Relaxed surfaces of Hg3Nb13N12 (P-6m2)

Miller indices refer to the conventional cell with roughly a = 3.0 Å, c = 45.2 Å. A slab's termination, or an adsorbate's site, needn't be the most stable one. Unless it was free, the lattice is the bulk crystal's, which may come from another functional.

A (0001) slab (3 Hg, 12 N and 13 Nb atoms), relaxed in r2SCAN with the first 21 atoms held:
28
Lattice="2.9775 0 0 -1.4888 2.5786 0 0 0 57.9767" pbc="T T F"
N 1.489 0.86 12.186
Nb 0 0 13.569
N 1.489 0.86 15.015
Nb 0 0 16.445
N 1.489 0.86 17.861
Nb 0 0 19.301
Hg 0 1.719 21.81
Nb 0 0 24.319
N 1.489 0.86 25.762
Nb 0 0 27.175
N 1.489 0.86 28.615
Nb 0 0 30.049
N 1.489 0.86 31.484
Nb 0 0 32.924
N 1.489 0.86 34.337
Nb 0 0 35.78
Hg 0 1.719 38.289
Nb 0 0 40.797
N 1.489 0.86 42.238
Nb 0 0 43.653
N 1.489 0.86 45.084
Hg 1.489 0.86 7.075
N 1.489 0.86 9.559
Nb 0 0 10.65
Nb 0 0 46.528
N 1.489 0.86 47.904
Nb 0 0 49.471
N 1.489 0.86 50.492

A (0001) slab (6 Hg, 24 N and 26 Nb atoms), relaxed in r2SCAN:
56
Lattice="2.9775 0 0 0 5.1572 0 0 0 60.0987" pbc="T T F"
Hg 1.489 5.097 7.13
N 1.489 0.859 9.578
N 0 3.467 9.581
Nb 1.489 2.614 10.614
Nb 0 0.032 10.666
N 1.489 0.896 12.194
N 0 3.477 12.195
Nb 0 0.035 13.573
Nb 1.489 2.614 13.566
N 1.489 0.896 15.016
N 0 3.472 15.014
Nb 0 0.034 16.444
Nb 1.489 2.613 16.442
N 1.489 0.895 17.861
N 0 3.473 17.86
Nb 0 0.035 19.302
Nb 1.489 2.614 19.302
Hg 0 1.755 21.81
Hg 1.489 4.333 21.811
Nb 0 0.036 24.319
Nb 1.489 2.615 24.32
N 1.489 0.896 25.764
N 0 3.475 25.764
Nb 0 0.036 27.176
Nb 1.489 2.615 27.176
N 1.489 0.896 28.616
N 0 3.474 28.616
Nb 0 0.036 30.049
Nb 1.489 2.615 30.049
N 1.489 0.896 31.483
N 0 3.474 31.483
Nb 0 0.036 32.923
Nb 1.489 2.615 32.923
N 1.489 0.896 34.335
N 0 3.475 34.335
Nb 0 0.036 35.779
Nb 1.489 2.615 35.779
Hg 0 1.755 38.288
Hg 1.489 4.333 38.288
Nb 0 0.035 40.797
Nb 1.489 2.613 40.797
N 1.489 0.894 42.238
N 0 3.474 42.238
Nb 0 0.034 43.656
Nb 1.489 2.613 43.655
N 1.489 0.893 45.084
N 0 3.474 45.083
Nb 0 0.035 46.533
Nb 1.489 2.614 46.526
N 1.489 0.898 47.904
N 0 3.475 47.904
Nb 1.489 2.611 49.433
Nb 0 0.035 49.485
N 1.489 0.888 50.518
N 0 3.437 50.521
Hg 0 2.518 52.969

A (0001) slab (3 Hg, 12 N and 13 Nb atoms), relaxed in RPBE with the first 23 atoms held:
28
Lattice="3.0004 0 0 -1.5002 2.5984 0 0 0 58.936" pbc="T T F"
Nb 0 0 11.304
N 1.5 0.866 12.87
Nb 0 0 14.249
N 1.5 0.866 15.706
Nb 0 0 17.143
N 1.5 0.866 18.573
Nb 0 0 20.02
Hg 0 1.732 22.569
Nb 0 0 25.118
N 1.5 0.866 26.568
Nb 0 0 27.992
N 1.5 0.866 29.442
Nb 0 0 30.886
N 1.5 0.866 32.33
Nb 0 0 33.779
N 1.5 0.866 35.204
Nb 0 0 36.653
Hg 0 1.732 39.203
Nb 0 0 41.752
N 1.5 0.866 43.199
Nb 0 0 44.629
N 1.5 0.866 46.065
Nb 0 0 47.523
Hg 1.5 0.866 7.599
N 1.5 0.866 10.207
N 1.5 0.866 48.901
Nb 0 0 50.487
N 1.5 0.866 51.522

A (0001) slab with O added as an adsorbate (9 Hg, 36 N, 39 Nb and 1 O atoms), relaxed in RPBE with the first 75 atoms held:
85
Lattice="0 5.1968 0 -4.5005 2.5984 0 0 0 58.936" pbc="T T F"
Hg -1.5 0.866 6.349
Hg -3 3.465 6.349
Hg 0 3.465 6.349
N -1.5 0.866 8.957
N -3 3.465 8.957
N 0 3.465 8.957
Nb 0 0 10.054
Nb -1.5 2.598 10.054
Nb -3 5.197 10.054
N -1.5 0.866 11.62
N -3 3.465 11.62
N 0 3.465 11.62
Nb 0 0 12.999
Nb -1.5 2.598 12.999
Nb -3 5.197 12.999
N -1.5 0.866 14.456
N -3 3.465 14.456
N 0 3.465 14.456
Nb 0 0 15.893
Nb -1.5 2.598 15.893
Nb -3 5.197 15.893
N -1.5 0.866 17.323
N -3 3.465 17.323
N 0 3.465 17.323
Nb 0 0 18.77
Nb -1.5 2.598 18.77
Nb -3 5.197 18.77
Hg -3 1.732 21.319
Hg 0 1.732 21.319
Hg -1.5 4.331 21.319
Nb 0 0 23.868
Nb -1.5 2.598 23.868
Nb -3 5.197 23.868
N -1.5 0.866 25.318
N -3 3.465 25.318
N 0 3.465 25.318
Nb 0 0 26.742
Nb -1.5 2.598 26.742
Nb -3 5.197 26.742
N -1.5 0.866 28.192
N -3 3.465 28.192
N 0 3.465 28.192
Nb 0 0 29.636
Nb -1.5 2.598 29.636
Nb -3 5.197 29.636
N -1.5 0.866 31.08
N -3 3.465 31.08
N 0 3.465 31.08
Nb 0 0 32.529
Nb -1.5 2.598 32.529
Nb -3 5.197 32.529
N -1.5 0.866 33.954
N -3 3.465 33.954
N 0 3.465 33.954
Nb 0 0 35.403
Nb -1.5 2.598 35.403
Nb -3 5.197 35.403
Hg -3 1.732 37.953
Hg 0 1.732 37.953
Hg -1.5 4.331 37.953
Nb 0 0 40.502
Nb -1.5 2.598 40.502
Nb -3 5.197 40.502
N -1.5 0.866 41.949
N -3 3.465 41.949
N 0 3.465 41.949
Nb 0 0 43.379
Nb -1.5 2.598 43.379
Nb -3 5.197 43.379
N -1.5 0.866 44.815
N -3 3.465 44.815
N 0 3.465 44.815
Nb 0 0 46.273
Nb -1.5 2.598 46.273
Nb -3 5.197 46.273
N -1.603 0.925 47.577
N 0 3.346 47.577
N -2.898 3.524 47.577
Nb -1.5 2.598 49.15
Nb -3 5.197 49.15
N -1.61 0.929 50.254
N 0 3.338 50.254
N -2.891 3.528 50.254
Nb 0 0 51.043
O 0 0 52.761

A (0001) slab (9 Hg, 36 N and 39 Nb atoms), relaxed in RPBE with the first 75 atoms held:
84
Lattice="0 5.1968 0 -4.5005 2.5984 0 0 0 58.936" pbc="T T F"
Hg -1.5 0.866 6.349
Hg -3 3.465 6.349
Hg 0 3.465 6.349
N -1.5 0.866 8.957
N -3 3.465 8.957
N 0 3.465 8.957
Nb 0 0 10.054
Nb -1.5 2.598 10.054
Nb -3 5.197 10.054
N -1.5 0.866 11.62
N -3 3.465 11.62
N 0 3.465 11.62
Nb 0 0 12.999
Nb -1.5 2.598 12.999
Nb -3 5.197 12.999
N -1.5 0.866 14.456
N -3 3.465 14.456
N 0 3.465 14.456
Nb 0 0 15.893
Nb -1.5 2.598 15.893
Nb -3 5.197 15.893
N -1.5 0.866 17.323
N -3 3.465 17.323
N 0 3.465 17.323
Nb 0 0 18.77
Nb -1.5 2.598 18.77
Nb -3 5.197 18.77
Hg -3 1.732 21.319
Hg 0 1.732 21.319
Hg -1.5 4.331 21.319
Nb 0 0 23.868
Nb -1.5 2.598 23.868
Nb -3 5.197 23.868
N -1.5 0.866 25.318
N -3 3.465 25.318
N 0 3.465 25.318
Nb 0 0 26.742
Nb -1.5 2.598 26.742
Nb -3 5.197 26.742
N -1.5 0.866 28.192
N -3 3.465 28.192
N 0 3.465 28.192
Nb 0 0 29.636
Nb -1.5 2.598 29.636
Nb -3 5.197 29.636
N -1.5 0.866 31.08
N -3 3.465 31.08
N 0 3.465 31.08
Nb 0 0 32.529
Nb -1.5 2.598 32.529
Nb -3 5.197 32.529
N -1.5 0.866 33.954
N -3 3.465 33.954
N 0 3.465 33.954
Nb 0 0 35.403
Nb -1.5 2.598 35.403
Nb -3 5.197 35.403
Hg -3 1.732 37.953
Hg 0 1.732 37.953
Hg -1.5 4.331 37.953
Nb 0 0 40.502
Nb -1.5 2.598 40.502
Nb -3 5.197 40.502
N -1.5 0.866 41.949
N -3 3.465 41.949
N 0 3.465 41.949
Nb 0 0 43.379
Nb -1.5 2.598 43.379
Nb -3 5.197 43.379
N -1.5 0.866 44.815
N -3 3.465 44.815
N 0 3.465 44.815
Nb 0 0 46.273
Nb -1.5 2.598 46.273
Nb -3 5.197 46.273
N -1.599 0.923 47.587
N 0 3.35 47.587
N -2.901 3.522 47.587
Nb -1.5 2.598 49.097
Nb -3 5.197 49.097
N -1.599 0.923 50.313
N 0 3.35 50.313
N -2.901 3.522 50.313
Nb 0 0 50.772
